Relaxed point defects in HfTiC2 (R-3m)

Each is one defect in a periodic cell, named by the atoms that it adds and removes. Nearby atoms may have rearranged, and its site needn't be the most stable one. Unless it was free, the lattice is the bulk crystal's, which may come from another functional.

One interstitial Be atom (BeC32Hf16Ti16), relaxed in r2SCAN with the lattice free:
65
Lattice="-6.3848 -3.6863 -5.1921 0 -7.3726 5.1921 -12.7696 -7.3726 5.1921" pbc="T T T"
Hf -6.383 -3.687 -5.175
C -6.383 -5.521 -3.802
Ti -9.574 -7.363 -2.597
Be -6.383 -5.521 -2.068
C -7.911 -6.403 -1.382
C -4.856 -6.403 -1.382
C -6.383 -3.757 -1.382
Hf -11.171 -8.285 -0.006
Hf -7.978 -8.281 -0.005
Hf -4.788 -8.281 -0.005
Hf -3.196 -5.523 -0.005
Hf -1.587 -2.752 0.017
Hf -6.383 -5.521 0.196
C -15.935 -12.882 1.346
C -9.601 -12.882 1.346
C -8.002 -10.113 1.346
C -4.764 -10.113 1.346
C -1.598 -4.628 1.346
C -12.768 -12.894 1.353
C -14.35 -10.121 1.353
C -11.186 -10.121 1.353
C -12.768 -7.381 1.353
C -9.576 -7.364 1.353
C -6.383 -7.388 1.385
C -3.191 -7.364 1.353
C -4.767 -4.588 1.385
Ti -17.34 -11.847 2.544
Ti -8.196 -11.847 2.544
Ti -15.963 -14.736 2.595
Ti -12.768 -14.721 2.623
Ti -14.326 -11.96 2.589
Ti -11.211 -11.96 2.589
Ti -12.768 -9.208 2.594
Ti -9.606 -9.18 2.589
Ti -6.383 -9.21 2.595
Ti -11.163 -6.483 2.589
Ti -7.993 -6.451 2.623
Ti -4.773 -6.451 2.623
C -14.368 -13.816 3.831
C -11.168 -13.816 3.831
C -12.768 -11.051 3.838
C -15.933 -11.035 3.839
C -9.603 -11.035 3.839
C -11.172 -8.286 3.838
C -7.977 -8.289 3.831
C -4.789 -8.289 3.831
C -6.383 -5.521 3.842
C -3.189 -5.518 3.831
Hf -14.365 -15.658 5.186
Hf -12.768 -12.917 5.169
Hf -9.571 -12.895 5.187
Hf -11.18 -10.125 5.209
Hf -7.976 -10.133 5.187
Hf -4.791 -10.133 5.187
Hf -9.555 -7.353 5.169
Hf -6.383 -7.366 5.186
Hf -3.211 -7.353 5.169
C -11.169 -12 6.538
C -8 -11.961 6.577
Ti -12.768 -11.301 7.736
Ti -15.931 -16.553 7.781
Ti -14.373 -13.855 7.781
C -14.364 -15.658 9.03
C -12.768 -12.925 9.031
C -9.577 -12.89 9.023
